Relaxed structures from a DFT study of the aqueous equilibrium [InCl2(H2O)4]⁺ ⇌ [InCl2(OH)(H2O)3] + H⁺

They can include metastable forms and fragments. Learned potentials proposed many of the starting structures.

A dissolved species (2 Cl, 8 H, 1 In and 4 O atoms, charge +1, singlet), relaxed in B3LYP-D4 in a continuum of water:
15
pbc="F F F"
In 0.139 0.648 -0.434
Cl 1.569 0.888 -2.382
Cl -0.766 2.883 -0.121
O -0.964 -0.029 1.437
O 0.624 -1.576 -0.365
O -1.643 -0.112 -1.621
O 1.843 0.954 1.031
H 1.628 0.668 1.936
H 0.888 -1.897 0.515
H -2.509 0.262 -1.379
H -1.451 -0.866 1.334
H -1.612 0.611 1.78
H 2.676 0.504 0.806
H 1.33 -1.859 -0.972
H -1.751 -1.078 -1.566

A dissolved species (2 Cl, 6 H, 1 In and 3 O atoms, charge +1, singlet), relaxed in B3LYP-D4 in a continuum of water:
12
pbc="F F F"
In -0.609 0.262 0.317
Cl -2.592 0.466 -0.979
Cl -0.262 0.828 2.602
O 1.097 -0.551 -0.81
O -1.012 -1.921 0.79
O 0.196 2.257 -0.412
H 1.469 -1.383 -0.465
H 1.079 2.491 -0.075
H -0.326 -2.359 1.326
H -1.141 -2.496 0.014
H 0.257 2.344 -1.38
H 1.845 0.062 -0.927

A dissolved species (2 Cl, 8 H, 1 In and 4 O atoms, charge +1, singlet), relaxed in B3LYP-D4 in a continuum of water:
15
pbc="F F F"
In -0.005 -0.003 0.137
Cl 1.95 0.4 1.502
Cl -1.998 -0.486 -1.163
O 1.136 -1.57 -1.066
O -0.679 -1.575 1.65
O -1.166 1.543 1.342
O 0.612 1.665 -1.288
H 0.034 -2.113 2.038
H -2.07 1.725 1.03
H 0.007 1.828 -2.033
H 2.051 -1.336 -1.302
H -0.737 2.413 1.419
H 1.493 1.553 -1.688
H 0.712 -1.833 -1.902
H -1.34 -2.212 1.325

A dissolved species (2 Cl, 8 H, 1 In and 4 O atoms, charge +1, singlet), relaxed in B3LYP-D4 in a continuum of water:
15
pbc="F F F"
In 0.071 -0.069 0.039
Cl 2.333 0.291 0.815
Cl -2.186 -0.436 -0.779
O -0.13 2.155 -0.436
O 0.252 -2.276 0.571
O -0.717 0.355 2.135
O 0.85 -0.604 -2.035
H 0.672 2.588 -0.779
H -0.838 2.382 -1.064
H 0.484 -2.457 1.499
H -0.535 -2.819 0.388
H -1.682 0.272 2.241
H -0.495 1.241 2.471
H 1.688 -0.186 -2.3
H 0.231 -0.437 -2.768

A dissolved species (2 Cl, 10 H, 1 In and 5 O atoms, charge +1, singlet), relaxed in B3LYP-D4 in a continuum of water:
18
pbc="F F F"
In -0.031 -0.041 0.052
Cl -0.265 1.285 -1.96
Cl 0.288 -1.361 2.049
O -2.372 -0.144 0.325
O 1.978 1.175 0.546
O 1.841 -1.138 -0.905
O -0.868 -1.978 -1.072
O -0.741 1.809 1.34
H 2.19 1.256 1.491
H -1.414 1.592 2.008
H -1.029 -1.845 -2.021
H 1.738 -1.379 -1.841
H -2.866 0.631 0.009
H -2.733 -0.903 -0.164
H 1.99 2.084 0.203
H 2.603 -0.535 -0.869
H -0.286 -2.754 -1.019
H -0.024 2.247 1.829

A dissolved species with 12 outer waters (2 Cl, 32 H, 1 In and 16 O atoms, charge +1, singlet), relaxed in B3LYP-D4 in a continuum of water:
51
pbc="F F F"
In 0.532 1.72 -0.607
Cl 1.842 1.845 -2.733
Cl -0.25 4.077 -0.606
O -0.568 1.293 1.328
O 1.111 -0.408 -0.32
O -1.276 1.01 -1.677
O 2.327 2.274 0.603
H 2.214 2.008 1.548
H 1.469 -0.673 0.57
H -2.138 1.299 -1.248
H -1.01 0.393 1.304
H -1.285 1.953 1.516
H 3.161 1.824 0.271
H 1.725 -0.779 -1.001
H -1.329 0.013 -1.713
O -1.556 -1.658 -1.562
H -1.442 -1.675 -0.587
H -0.812 -2.183 -1.953
O -4.218 -2.183 -1.798
H -4.392 -3.134 -1.726
H -3.231 -2.099 -1.81
O 4.492 1.11 -0.388
H 4.562 0.202 0.005
H 4.253 0.968 -1.318
O 2.603 -1.265 -2.414
H 3.543 -1.485 -2.315
H 2.579 -0.389 -2.847
O 0.467 -3.018 -2.784
H 1.277 -2.468 -2.696
H 0.691 -3.864 -2.367
O 4.619 -1.302 0.869
H 4.616 -2.072 0.281
H 3.747 -1.326 1.329
O -1.733 -1.102 1.187
H -1.596 -1.693 1.942
H -2.713 -1.01 1.084
O -4.336 -0.74 0.496
H -4.432 -1.326 -0.3
H -5.128 -0.876 1.036
O -3.571 1.717 -0.53
H -3.917 0.882 -0.138
H -3.315 2.269 0.238
O 1.561 1.319 3.044
H 1.523 1.731 3.92
H 0.653 1.36 2.662
O -2.442 3.225 1.557
H -1.94 3.921 1.092
H -2.768 3.623 2.378
O 2.138 -1.128 2.055
H 1.983 -0.32 2.602
H 1.71 -1.861 2.521

A dissolved species with 12 outer waters (2 Cl, 34 H, 1 In and 17 O atoms, charge +1, singlet), relaxed in B3LYP-D4 in a continuum of water:
54
pbc="F F F"
In 0.034 -0.326 -0.039
Cl 0.167 1.46 -1.772
Cl -0.067 -2.17 1.593
O -2.248 -0.079 0.153
O 2.146 0.265 0.938
O 1.833 -1.4 -1.089
O -0.865 -1.82 -1.63
O -0.442 1.355 1.436
H 2.132 0.369 1.919
H -1.1 1.178 2.15
H -0.784 -1.484 -2.555
H 1.898 -1.393 -2.079
H -2.58 0.847 -0.003
H -2.827 -0.69 -0.357
H 2.451 1.138 0.6
H 2.642 -0.989 -0.747
H -0.431 -2.722 -1.619
H 0.233 1.972 1.802
O 0.175 -4.28 -1.569
H 0.707 -4.346 -0.762
H 0.823 -4.353 -2.315
O 2.608 2.796 -0.096
H 1.959 2.69 -0.818
H 3.417 3.133 -0.509
O 2.115 0.888 3.639
H 2.956 0.887 4.122
H 1.947 1.824 3.38
O -3.047 3.365 2.404
H -2.401 4.074 2.545
H -2.688 2.596 2.897
O -3.578 -2.05 -1.253
H -2.643 -2.147 -1.546
H -4.064 -1.772 -2.044
O 1.418 3.179 2.347
H 1.911 3.26 1.499
H 1.114 4.069 2.578
O -0.632 -0.691 -4.134
H -1.237 -0.879 -4.869
H -0.721 0.259 -3.946
O 1.936 -1.548 -3.792
H 2.6 -1.039 -4.281
H 1.057 -1.202 -4.076
O -3.085 2.462 -0.209
H -3.049 2.846 0.703
H -2.345 2.872 -0.683
O -2.171 0.925 3.525
H -1.459 0.404 3.985
H -2.854 0.276 3.295
O -0.092 -0.551 4.452
H -0.111 -1.173 3.7
H 0.704 -0.001 4.265
O 1.841 -4.3 -3.735
H 2.726 -4.659 -3.574
H 1.97 -3.326 -3.828

A dissolved species (2 Cl, 5 H, 1 In and 3 O atoms, singlet), relaxed in B3LYP-D4 in a continuum of water:
11
pbc="F F F"
In 0.035 0.171 0.203
Cl 1.968 1.184 1.225
Cl -2.038 1.321 0.647
O 0.099 -1.566 -0.876
O 0.365 1.486 -1.709
O -0.198 -1.233 2.042
H 0.176 -1.349 -1.818
H 1.205 1.291 -2.159
H -0.367 -0.782 2.887
H -0.925 -1.871 1.941
H -0.321 1.348 -2.384

A dissolved species (2 Cl, 3 H, 1 In and 2 O atoms, singlet), relaxed in B3LYP-D4 in a continuum of water:
8
pbc="F F F"
In -0.068 0.598 -0.456
Cl 1.103 2.237 0.832
Cl -2.243 1.312 -1.128
O 0.934 -0.535 -1.811
O -0.673 -0.939 1.045
H 1.886 -0.482 -1.626
H -0.953 -0.587 1.91
H 0.014 -1.603 1.234

A dissolved species (2 Cl, 5 H, 1 In and 3 O atoms, singlet), relaxed in B3LYP-D4 in a continuum of water:
11
pbc="F F F"
In 0.025 0.012 0.207
Cl -0.033 -1.026 2.381
Cl 1.925 1.477 -0.07
O -1.397 -0.21 -1.246
O 1.165 -1.843 -0.644
O -1.355 1.708 0.993
H -1.126 -0.914 -1.856
H 2.023 -2.025 -0.225
H 1.354 -1.765 -1.595
H -1.577 2.367 0.312
H -1.005 2.22 1.742

A dissolved species (2 Cl, 3 H, 1 In and 2 O atoms, singlet), relaxed in B3LYP-D4 in a continuum of water:
8
pbc="F F F"
In -0.219 -0.707 0.096
Cl -0.304 -1.391 -2.194
Cl -2.254 -1.151 1.26
O -0.349 1.517 -0.015
O 1.482 -0.942 1.179
H -1.051 1.857 -0.6
H 0.474 1.949 -0.306
H 2.222 -1.131 0.58

A dissolved species (2 Cl, 5 H, 1 In and 3 O atoms, singlet), relaxed in B3LYP-D4 in a continuum of water:
11
pbc="F F F"
In -0.183 -0.278 -0.052
Cl 0.221 -2.374 1.065
Cl -1.645 -0.427 -1.964
O 0.579 1.499 0.623
O 1.654 -0.662 -1.447
O -2.034 0.111 1.316
H 1.432 1.663 0.191
H 2.499 -0.701 -0.967
H 1.774 0.035 -2.115
H -2.498 0.936 1.094
H -1.8 0.198 2.256

A dissolved species (2 Cl, 7 H, 1 In and 4 O atoms, singlet), relaxed in B3LYP-D4 in a continuum of water:
14
pbc="F F F"
In -0.634 0.144 -0.317
Cl -2.602 1.219 -1.36
Cl -1.644 -2.063 0.076
O 0.571 1.827 -0.46
O -1.236 0.747 1.85
O 0.213 -0.665 -2.332
O 1.271 -0.907 0.643
H 0.802 -0.011 -2.746
H 1.485 1.608 -0.223
H -1.159 0.042 2.516
H 1.812 -0.302 1.177
H -0.681 1.475 2.18
H 0.752 -1.469 -2.238
H 1.051 -1.646 1.235

A dissolved species with 12 outer waters (2 Cl, 31 H, 1 In and 16 O atoms, singlet), relaxed in B3LYP-D4 in a continuum of water:
50
pbc="F F F"
In -1.021 -0.956 -0.853
Cl -3.472 -1.087 -1.331
Cl -0.928 -3.406 -0.221
O -0.848 1.091 -1.388
O -1.354 -0.236 1.269
O -0.374 -1.503 -2.963
O 1.201 -0.99 -0.392
H 0.163 -0.745 -3.315
H -0.265 1.172 -2.166
H -0.993 -0.788 2.012
H 1.597 -0.09 -0.255
H -0.932 0.66 1.347
H 0.221 -2.297 -2.972
H 1.447 -1.489 0.429
O 3.263 1.297 -2.356
H 2.994 1.352 -1.407
H 3.891 0.56 -2.396
O -3.811 3.95 0.191
H -3.613 3.279 -0.517
H -4.425 3.506 0.795
O -3.211 2.199 -1.785
H -2.287 1.823 -1.66
H -3.767 1.403 -1.74
O -2.025 -3.899 2.79
H -1.794 -3.888 1.839
H -1.722 -4.764 3.108
O -1.462 4.5 1.468
H -2.325 4.347 1.003
H -1.082 5.284 1.045
O -0.135 2.154 0.903
H -0.571 3.018 1.1
H -0.397 1.902 -0.033
O 1.945 -2.082 1.979
H 2.28 -2.989 2.045
H 1.126 -2.049 2.535
O 1.113 -3.775 -2.725
H 2.045 -3.585 -2.536
H 0.721 -3.978 -1.854
O -0.41 -1.787 3.283
H -0.464 -1.43 4.183
H -0.998 -2.585 3.258
O 0.937 0.751 -3.634
H 0.955 1.137 -4.522
H 1.825 0.935 -3.228
O 2.389 1.395 0.24
H 1.563 1.819 0.578
H 2.86 1.027 1.027
O 3.615 0.089 2.321
H 3.484 0.466 3.204
H 3.05 -0.72 2.299
